Relaxed structures from a DFT study of the fcc Cu(111) / 4 atomic planes of hcp Ti(0001) / hcp Ru(0001) junction

They can include metastable forms and reference structures, such as a clean host or a free molecule. Learned potentials proposed many of the starting structures, and made any amorphous part.

One of the parted halves (Ru80Ti52), relaxed in r2SCAN with the first 32 atoms held:
132
Lattice="10.8416 0 0 -5.4208 9.3891 0 0 0 42" pbc="T T F"
Ru 0.318 1.9 32.462
Ru 3.029 1.9 32.462
Ru 5.739 1.9 32.462
Ru 8.449 1.9 32.462
Ru -1.037 4.248 32.462
Ru 1.673 4.248 32.462
Ru 4.384 4.248 32.462
Ru 7.094 4.248 32.462
Ru -2.392 6.595 32.462
Ru 0.318 6.595 32.462
Ru 3.029 6.595 32.462
Ru 5.739 6.595 32.462
Ru -3.747 8.942 32.462
Ru -1.037 8.942 32.462
Ru 1.673 8.942 32.462
Ru 4.384 8.942 32.462
Ru 1.673 1.118 34.59
Ru 4.384 1.118 34.59
Ru 7.094 1.118 34.59
Ru 9.805 1.118 34.59
Ru 0.318 3.465 34.59
Ru 3.029 3.465 34.59
Ru 5.739 3.465 34.59
Ru 8.449 3.465 34.59
Ru -1.037 5.813 34.59
Ru 1.673 5.813 34.59
Ru 4.384 5.813 34.59
Ru 7.094 5.813 34.59
Ru -2.392 8.16 34.59
Ru 0.318 8.16 34.59
Ru 3.029 8.16 34.59
Ru 5.739 8.16 34.59
Ti 5.366 0.457 17.192
Ti 8.293 1.184 17.2
Ti 0.361 1.917 17.2
Ti 3.275 2.631 17.174
Ti 6.2 3.371 17.185
Ti -1.714 4.082 17.172
Ti 1.176 4.802 17.201
Ti 4.124 5.521 17.184
Ti 7.023 6.244 17.186
Ti -0.878 6.981 17.193
Ti 2.014 7.7 17.194
Ti 4.945 8.423 17.172
Ti -2.971 9.155 17.2
Ti 9.965 0.704 19.32
Ti 2.026 1.451 19.322
Ti 4.941 2.155 19.294
Ti 7.871 2.884 19.297
Ti -0.072 3.592 19.325
Ti 2.859 4.321 19.294
Ti 5.78 5.046 19.312
Ti -2.136 5.764 19.294
Ti 0.782 6.491 19.323
Ti 3.697 7.22 19.293
Ti -4.23 7.938 19.296
Ti -1.312 8.655 19.322
Ti 1.609 9.386 19.322
Ti 3.333 2.657 21.642
Ti 6.221 3.336 21.633
Ti -1.771 4.124 21.647
Ti 4.079 5.517 21.631
Ti 7.038 6.285 21.631
Ti 4.935 8.357 21.644
Ti 5.367 0.486 21.681
Ti 8.305 1.197 21.66
Ti 0.359 1.918 21.685
Ti 1.184 4.788 21.663
Ti -0.907 6.971 21.68
Ti 2.039 7.685 21.675
Ti -2.989 9.157 21.664
Ti 10.003 0.536 23.926
Ti 2.158 1.563 23.929
Ti 7.853 2.765 23.925
Ti -0.238 3.662 23.932
Ti 2.774 4.381 23.922
Ti 5.779 5.044 23.867
Ti 0.705 6.524 23.95
Ti -4.137 7.988 23.929
Ti 1.625 9.308 23.948
Ti 5.026 2.194 23.965
Ti -2.232 5.828 23.964
Ti 3.684 7.11 23.962
Ti -1.259 8.704 23.955
Ru 4.327 1.069 26.036
Ru 7.061 1.185 26.049
Ru 5.74 3.501 26.049
Ru -0.957 5.79 26.036
Ru 1.745 5.805 26.042
Ru 7.069 5.802 26.049
Ru -2.424 8.102 26.046
Ru 3.014 8.238 26.028
Ru 1.595 1.039 26.118
Ru 9.77 1.221 26.126
Ru 0.42 3.435 26.137
Ru 3.065 3.409 26.071
Ru 8.48 3.532 26.075
Ru 4.412 5.797 26.054
Ru 0.322 8.164 26.074
Ru 5.672 8.152 26.07
Ru 3.02 1.878 28.236
Ru 5.715 1.898 28.21
Ru 8.428 1.916 28.245
Ru 4.382 4.245 28.221
Ru 7.096 4.248 28.223
Ru -1.015 4.253 28.238
Ru 1.697 4.258 28.246
Ru -2.376 6.577 28.211
Ru 0.339 6.597 28.209
Ru 3.037 6.617 28.208
Ru 5.738 6.596 28.221
Ru -3.749 8.916 28.242
Ru -1.045 8.925 28.205
Ru 1.665 8.959 28.208
Ru 4.368 8.959 28.235
Ru 0.316 1.897 28.261
Ru 1.676 1.106 30.346
Ru 4.384 1.11 30.33
Ru 7.082 1.123 30.334
Ru 9.794 1.121 30.348
Ru 0.327 3.471 30.348
Ru 3.037 3.461 30.337
Ru 5.738 3.464 30.332
Ru 8.449 3.475 30.338
Ru -1.029 5.818 30.331
Ru 1.683 5.821 30.335
Ru 4.383 5.815 30.332
Ru 7.097 5.813 30.333
Ru -2.39 8.149 30.335
Ru 0.319 8.161 30.335
Ru 3.021 8.163 30.33
Ru 5.731 8.155 30.336

One of the parted halves (Ru80Ti52, net moment 14.6 μB), relaxed in r2SCAN with the first 32 atoms held:
132
Lattice="10.8416 0 0 -5.4208 9.3891 0 0 0 42" pbc="T T F"
Ru 0.318 1.9 32.462
Ru 3.029 1.9 32.462
Ru 5.739 1.9 32.462
Ru 8.449 1.9 32.462
Ru -1.037 4.248 32.462
Ru 1.673 4.248 32.462
Ru 4.384 4.248 32.462
Ru 7.094 4.248 32.462
Ru -2.392 6.595 32.462
Ru 0.318 6.595 32.462
Ru 3.029 6.595 32.462
Ru 5.739 6.595 32.462
Ru -3.747 8.942 32.462
Ru -1.037 8.942 32.462
Ru 1.673 8.942 32.462
Ru 4.384 8.942 32.462
Ru 1.673 1.118 34.59
Ru 4.384 1.118 34.59
Ru 7.094 1.118 34.59
Ru 9.805 1.118 34.59
Ru 0.318 3.465 34.59
Ru 3.029 3.465 34.59
Ru 5.739 3.465 34.59
Ru 8.449 3.465 34.59
Ru -1.037 5.813 34.59
Ru 1.673 5.813 34.59
Ru 4.384 5.813 34.59
Ru 7.094 5.813 34.59
Ru -2.392 8.16 34.59
Ru 0.318 8.16 34.59
Ru 3.029 8.16 34.59
Ru 5.739 8.16 34.59
Ti 5.352 0.419 17.145
Ti 8.271 1.137 17.144
Ti 0.342 1.868 17.143
Ti 3.254 2.588 17.133
Ti 6.182 3.312 17.131
Ti -1.736 4.031 17.132
Ti 1.165 4.757 17.146
Ti 4.093 5.478 17.13
Ti 7.014 6.203 17.13
Ti -0.908 6.931 17.144
Ti 2.003 7.644 17.145
Ti 4.93 8.376 17.133
Ti -2.986 9.102 17.145
Ti 9.942 0.666 19.31
Ti 2.004 1.394 19.311
Ti 4.923 2.108 19.29
Ti 7.847 2.831 19.29
Ti -0.079 3.544 19.311
Ti 2.844 4.278 19.292
Ti 5.762 4.999 19.287
Ti -2.157 5.715 19.289
Ti 0.76 6.441 19.309
Ti 3.681 7.167 19.289
Ti -4.24 7.888 19.289
Ti -1.327 8.608 19.31
Ti 1.596 9.334 19.31
Ti 3.313 2.611 21.645
Ti 6.204 3.298 21.633
Ti -1.786 4.074 21.646
Ti 4.072 5.471 21.635
Ti 7.014 6.233 21.631
Ti 4.918 8.318 21.641
Ti 5.354 0.439 21.684
Ti 8.285 1.148 21.664
Ti 0.342 1.87 21.687
Ti 1.163 4.744 21.664
Ti -0.924 6.927 21.678
Ti 2.018 7.636 21.681
Ti -3 9.109 21.666
Ti 9.982 0.49 23.926
Ti 2.148 1.516 23.929
Ti 7.844 2.723 23.926
Ti -0.255 3.604 23.929
Ti 2.753 4.346 23.922
Ti 5.765 4.998 23.87
Ti 0.687 6.477 23.949
Ti -4.158 7.938 23.922
Ti 5.016 2.157 23.961
Ti -2.247 5.785 23.957
Ti 3.668 7.076 23.962
Ti -1.267 8.661 23.953
Ti 1.609 9.268 23.952
Ru 4.325 1.063 26.037
Ru 7.059 1.178 26.048
Ru 5.742 3.495 26.05
Ru -0.962 5.788 26.032
Ru 1.747 5.806 26.048
Ru -2.43 8.102 26.043
Ru 3.017 8.235 26.031
Ru 1.595 1.043 26.128
Ru 9.772 1.228 26.116
Ru 0.422 3.442 26.135
Ru 3.069 3.404 26.073
Ru 8.475 3.532 26.072
Ru 4.414 5.795 26.052
Ru 7.067 5.802 26.054
Ru 0.322 8.158 26.074
Ru 5.675 8.155 26.07
Ru 3.021 1.878 28.238
Ru 5.715 1.896 28.211
Ru 8.427 1.914 28.241
Ru 4.382 4.245 28.222
Ru 7.095 4.248 28.221
Ru -1.015 4.252 28.236
Ru 1.698 4.257 28.246
Ru -2.376 6.577 28.21
Ru 0.338 6.595 28.209
Ru 3.038 6.616 28.209
Ru 5.737 6.597 28.221
Ru -3.749 8.916 28.244
Ru -1.045 8.923 28.207
Ru 1.665 8.957 28.205
Ru 4.368 8.96 28.235
Ru 0.315 1.9 28.26
Ru 1.675 1.107 30.347
Ru 4.385 1.109 30.33
Ru 7.083 1.123 30.334
Ru 9.793 1.122 30.346
Ru 0.326 3.472 30.348
Ru 3.038 3.461 30.338
Ru 5.738 3.463 30.332
Ru 8.449 3.474 30.337
Ru -1.029 5.817 30.33
Ru 1.684 5.821 30.335
Ru 4.383 5.815 30.332
Ru 7.097 5.813 30.332
Ru -2.39 8.148 30.335
Ru 0.319 8.16 30.335
Ru 3.022 8.164 30.33
Ru 5.731 8.155 30.336

One of the parted halves (Cu95Ti52), relaxed in r2SCAN with the first 38 atoms held:
147
Lattice="10.8416 0 0 -5.4208 9.3891 0 0 0 42" pbc="T T F"
Cu 9.415 0.165 6.5
Cu 5.135 0.659 6.5
Cu 0.856 1.153 6.5
Cu 7.418 1.647 6.5
Cu 3.138 2.141 6.5
Cu -1.141 2.636 6.5
Cu 5.421 3.13 6.5
Cu 1.141 3.624 6.5
Cu 7.703 4.118 6.5
Cu 3.424 4.612 6.5
Cu -0.856 5.106 6.5
Cu 5.706 5.6 6.5
Cu 1.427 6.095 6.5
Cu -2.853 6.589 6.5
Cu 3.709 7.083 6.5
Cu -0.571 7.577 6.5
Cu 5.991 8.071 6.5
Cu 1.712 8.565 6.5
Cu -2.568 9.06 6.5
Cu 7.989 0.329 8.588
Cu 3.709 0.824 8.588
Cu -0.571 1.318 8.588
Cu 5.991 1.812 8.588
Cu 1.712 2.306 8.588
Cu 8.274 2.8 8.588
Cu 3.994 3.294 8.588
Cu -0.285 3.789 8.588
Cu 6.277 4.283 8.588
Cu 1.997 4.777 8.588
Cu -2.282 5.271 8.588
Cu 4.28 5.765 8.588
Cu 0 6.259 8.588
Cu 6.562 6.754 8.588
Cu 2.282 7.248 8.588
Cu -1.997 7.742 8.588
Cu 4.565 8.236 8.588
Cu 0.285 8.73 8.588
Cu -3.994 9.224 8.588
Cu 0.001 0.009 10.649
Cu 4.86 4.44 10.647
Cu 2.849 5.914 10.624
Cu 5.15 6.92 10.621
Cu 3.129 8.411 10.627
Cu 6.555 0.504 10.678
Cu 2.286 0.986 10.694
Cu 8.837 1.497 10.665
Cu 4.567 1.975 10.696
Cu 0.28 2.465 10.681
Cu 6.851 2.972 10.68
Cu 2.565 3.442 10.672
Cu -1.707 3.952 10.684
Cu 0.565 4.924 10.663
Cu 7.156 5.436 10.656
Cu -1.414 6.419 10.681
Cu 0.851 7.408 10.655
Cu -3.405 7.909 10.671
Cu -1.137 8.896 10.698
Cu 3.714 7.081 12.615
Cu 9.394 0.19 12.697
Cu 3.461 4.595 12.697
Cu 5.758 5.615 12.678
Cu 1.427 6.053 12.7
Cu 5.996 8.107 12.696
Cu 1.695 8.543 12.717
Cu 5.143 0.645 12.823
Cu 0.847 1.177 12.785
Cu 7.423 1.651 12.788
Cu 3.167 2.147 12.815
Cu -1.143 2.645 12.804
Cu 5.464 3.135 12.782
Cu 1.152 3.612 12.785
Cu 7.734 4.129 12.793
Cu -0.845 5.09 12.803
Cu -2.833 6.6 12.778
Cu -0.572 7.553 12.795
Cu -2.57 9.078 12.816
Cu 4.377 5.83 14.666
Cu 2.327 7.111 14.708
Cu 4.456 8.244 14.686
Cu 7.881 0.201 14.841
Cu 2.175 4.704 14.832
Cu 6.527 6.919 14.809
Cu -0.731 1.287 14.899
Cu 6.024 1.772 14.935
Cu 1.763 2.316 14.926
Cu 8.226 2.828 14.947
Cu 4.176 3.353 14.913
Cu 6.367 4.449 14.882
Cu -2.223 5.348 14.944
Cu 0.111 6.125 14.903
Cu -2.041 7.784 14.933
Cu 0.273 8.569 14.933
Cu -4.123 9.318 14.911
Cu 3.729 0.835 14.986
Cu -0.246 3.718 14.956
Ti 5.36 0.427 17.146
Ti 8.304 1.161 17.123
Ti 0.397 1.857 17.131
Ti 3.269 2.545 17.141
Ti 6.196 3.261 17.125
Ti 1.163 4.741 17.125
Ti 4.112 5.406 17.076
Ti 7.072 6.153 17.119
Ti -0.893 6.925 17.129
Ti 1.989 7.668 17.089
Ti 5.011 8.384 17.085
Ti -2.93 9.074 17.141
Ti -1.712 4.013 17.156
Ti 9.958 0.649 19.306
Ti 2.035 1.358 19.333
Ti 4.95 2.1 19.332
Ti 7.86 2.814 19.326
Ti -0.035 3.526 19.331
Ti 2.873 4.267 19.302
Ti 5.788 4.983 19.298
Ti -2.125 5.716 19.328
Ti 0.789 6.43 19.31
Ti 3.709 7.145 19.253
Ti -4.218 7.87 19.304
Ti -1.289 8.592 19.334
Ti 1.628 9.317 19.309
Ti 5.378 0.411 21.702
Ti 8.289 1.141 21.704
Ti 0.364 1.84 21.711
Ti 3.279 2.582 21.699
Ti 6.201 3.314 21.707
Ti -1.716 4.022 21.7
Ti 1.203 4.743 21.702
Ti 4.125 5.478 21.684
Ti 7.04 6.189 21.698
Ti -0.871 6.912 21.709
Ti 2.051 7.626 21.686
Ti 4.941 8.352 21.684
Ti -2.963 9.072 21.705
Ti 9.951 0.64 23.815
Ti 2.043 1.374 23.817
Ti 4.95 2.094 23.809
Ti 7.872 2.826 23.814
Ti -0.052 3.54 23.808
Ti 2.881 4.269 23.806
Ti 5.784 4.996 23.816
Ti -2.135 5.707 23.808
Ti 0.798 6.432 23.813
Ti 3.706 7.15 23.812
Ti -4.231 7.881 23.803
Ti -1.297 8.599 23.82
Ti 1.62 9.307 23.807

One of the parted halves (Cu95Ti52, net moment 13.7 μB), relaxed in r2SCAN with the first 38 atoms held:
147
Lattice="10.8416 0 0 -5.4208 9.3891 0 0 0 42" pbc="T T F"
Cu 9.415 0.165 6.5
Cu 5.135 0.659 6.5
Cu 0.856 1.153 6.5
Cu 7.418 1.647 6.5
Cu 3.138 2.141 6.5
Cu -1.141 2.636 6.5
Cu 5.421 3.13 6.5
Cu 1.141 3.624 6.5
Cu 7.703 4.118 6.5
Cu 3.424 4.612 6.5
Cu -0.856 5.106 6.5
Cu 5.706 5.6 6.5
Cu 1.427 6.095 6.5
Cu -2.853 6.589 6.5
Cu 3.709 7.083 6.5
Cu -0.571 7.577 6.5
Cu 5.991 8.071 6.5
Cu 1.712 8.565 6.5
Cu -2.568 9.06 6.5
Cu 7.989 0.329 8.588
Cu 3.709 0.824 8.588
Cu -0.571 1.318 8.588
Cu 5.991 1.812 8.588
Cu 1.712 2.306 8.588
Cu 8.274 2.8 8.588
Cu 3.994 3.294 8.588
Cu -0.285 3.789 8.588
Cu 6.277 4.283 8.588
Cu 1.997 4.777 8.588
Cu -2.282 5.271 8.588
Cu 4.28 5.765 8.588
Cu 0 6.259 8.588
Cu 6.562 6.754 8.588
Cu 2.282 7.248 8.588
Cu -1.997 7.742 8.588
Cu 4.565 8.236 8.588
Cu 0.285 8.73 8.588
Cu -3.994 9.224 8.588
Cu 4.867 4.439 10.641
Cu 2.855 5.916 10.618
Cu 5.155 6.919 10.63
Cu 0.85 7.407 10.648
Cu 3.133 8.41 10.629
Cu 0.004 0.001 10.663
Cu 6.556 0.503 10.674
Cu 2.287 0.98 10.699
Cu 8.841 1.489 10.671
Cu 4.57 1.972 10.69
Cu 0.282 2.456 10.682
Cu 6.855 2.967 10.678
Cu 2.569 3.437 10.662
Cu -1.707 3.944 10.684
Cu 0.566 4.918 10.652
Cu 7.158 5.431 10.664
Cu -1.416 6.415 10.679
Cu -3.406 7.905 10.684
Cu -1.138 8.892 10.698
Cu 3.718 7.089 12.621
Cu 9.399 0.184 12.721
Cu 3.471 4.593 12.674
Cu 5.757 5.61 12.693
Cu 1.428 6.046 12.67
Cu 5.995 8.099 12.734
Cu 1.696 8.548 12.707
Cu 5.15 0.637 12.815
Cu 0.86 1.163 12.804
Cu 7.427 1.648 12.791
Cu 3.18 2.134 12.804
Cu -1.138 2.631 12.808
Cu 5.469 3.131 12.772
Cu 1.162 3.596 12.765
Cu 7.733 4.116 12.803
Cu -0.842 5.073 12.786
Cu -2.836 6.585 12.794
Cu -0.571 7.539 12.785
Cu -2.562 9.06 12.83
Cu 4.341 5.847 14.665
Cu 2.29 7.124 14.672
Cu 4.43 8.255 14.748
Cu 2.178 4.711 14.773
Cu 7.858 0.224 14.855
Cu -0.686 1.278 14.915
Cu 6.013 1.793 14.922
Cu 1.836 2.307 14.927
Cu 4.171 3.367 14.886
Cu -0.189 3.681 14.938
Cu 6.354 4.442 14.896
Cu -2.206 5.282 14.941
Cu 0.114 6.081 14.875
Cu 6.51 6.897 14.855
Cu -2.025 7.714 14.949
Cu 0.268 8.538 14.918
Cu -4.077 9.297 14.945
Cu 3.768 0.794 14.983
Cu 8.246 2.805 14.963
Ti 5.545 0.376 17.138
Ti 8.504 1.099 17.131
Ti 0.569 1.792 17.133
Ti 3.455 2.478 17.137
Ti 6.39 3.209 17.135
Ti 1.342 4.674 17.11
Ti 4.32 5.352 17.078
Ti 7.256 6.109 17.126
Ti -0.723 6.881 17.13
Ti 2.19 7.614 17.081
Ti 5.206 8.319 17.101
Ti -2.762 9.019 17.149
Ti -1.535 3.965 17.154
Ti 10.153 0.584 19.318
Ti 2.222 1.304 19.336
Ti 5.14 2.037 19.332
Ti 8.059 2.753 19.332
Ti 0.15 3.473 19.327
Ti 3.062 4.206 19.293
Ti 5.978 4.928 19.307
Ti -1.938 5.654 19.332
Ti 0.98 6.366 19.297
Ti 3.892 7.087 19.26
Ti -4.024 7.805 19.318
Ti -1.102 8.541 19.335
Ti 1.811 9.256 19.306
Ti 5.57 0.342 21.725
Ti 8.48 1.067 21.724
Ti 0.559 1.781 21.728
Ti 3.479 2.512 21.722
Ti 6.397 3.238 21.724
Ti -1.52 3.951 21.728
Ti 1.395 4.673 21.718
Ti 4.314 5.409 21.708
Ti 7.241 6.116 21.725
Ti -0.68 6.842 21.723
Ti 2.242 7.556 21.707
Ti 5.136 8.276 21.713
Ti -2.776 9.007 21.725
Ti 10.153 0.576 23.874
Ti 2.235 1.304 23.878
Ti 5.151 2.022 23.876
Ti 8.065 2.749 23.878
Ti 0.148 3.466 23.879
Ti 3.07 4.195 23.868
Ti 5.98 4.917 23.873
Ti -1.933 5.637 23.879
Ti 0.986 6.358 23.871
Ti 3.897 7.078 23.875
Ti -4.028 7.804 23.871
Ti -1.109 8.523 23.877
Ti 1.815 9.237 23.87

One of the parted halves (Ru80), relaxed in r2SCAN with the first 32 atoms held:
80
Lattice="10.8416 0 0 -5.4208 9.3891 0 0 0 42" pbc="T T F"
Ru 0.318 1.9 32.462
Ru 3.029 1.9 32.462
Ru 5.739 1.9 32.462
Ru 8.449 1.9 32.462
Ru -1.037 4.248 32.462
Ru 1.673 4.248 32.462
Ru 4.384 4.248 32.462
Ru 7.094 4.248 32.462
Ru -2.392 6.595 32.462
Ru 0.318 6.595 32.462
Ru 3.029 6.595 32.462
Ru 5.739 6.595 32.462
Ru -3.747 8.942 32.462
Ru -1.037 8.942 32.462
Ru 1.673 8.942 32.462
Ru 4.384 8.942 32.462
Ru 1.673 1.118 34.59
Ru 4.384 1.118 34.59
Ru 7.094 1.118 34.59
Ru 9.805 1.118 34.59
Ru 0.318 3.465 34.59
Ru 3.029 3.465 34.59
Ru 5.739 3.465 34.59
Ru 8.449 3.465 34.59
Ru -1.037 5.813 34.59
Ru 1.673 5.813 34.59
Ru 4.384 5.813 34.59
Ru 7.094 5.813 34.59
Ru -2.392 8.16 34.59
Ru 0.318 8.16 34.59
Ru 3.029 8.16 34.59
Ru 5.739 8.16 34.59
Ru 1.673 1.118 26.138
Ru 4.384 1.119 26.138
Ru 7.094 1.118 26.139
Ru 9.804 1.119 26.138
Ru 0.318 3.465 26.138
Ru 3.028 3.465 26.139
Ru 5.738 3.466 26.139
Ru 8.448 3.465 26.138
Ru -1.038 5.813 26.139
Ru 1.672 5.812 26.138
Ru 4.383 5.812 26.139
Ru 7.095 5.812 26.139
Ru -2.394 8.16 26.138
Ru 0.318 8.16 26.139
Ru 3.029 8.16 26.138
Ru 5.738 8.16 26.139
Ru 0.318 1.9 28.187
Ru 3.028 1.9 28.186
Ru 5.739 1.9 28.186
Ru 8.45 1.9 28.186
Ru -1.037 4.247 28.186
Ru 1.673 4.248 28.186
Ru 4.384 4.247 28.186
Ru 7.094 4.248 28.187
Ru -2.392 6.595 28.187
Ru 0.318 6.594 28.186
Ru 3.028 6.595 28.186
Ru 5.739 6.594 28.185
Ru -3.747 8.942 28.186
Ru -1.037 8.942 28.186
Ru 1.673 8.942 28.186
Ru 4.383 8.942 28.186
Ru 1.673 1.119 30.333
Ru 4.383 1.119 30.332
Ru 7.093 1.119 30.332
Ru 9.804 1.119 30.332
Ru 0.317 3.466 30.332
Ru 3.028 3.466 30.333
Ru 5.738 3.466 30.333
Ru 8.449 3.466 30.332
Ru -1.038 5.813 30.332
Ru 1.672 5.813 30.332
Ru 4.383 5.813 30.332
Ru 7.093 5.813 30.333
Ru -2.393 8.161 30.333
Ru 0.317 8.16 30.332
Ru 3.028 8.16 30.332
Ru 5.738 8.16 30.332
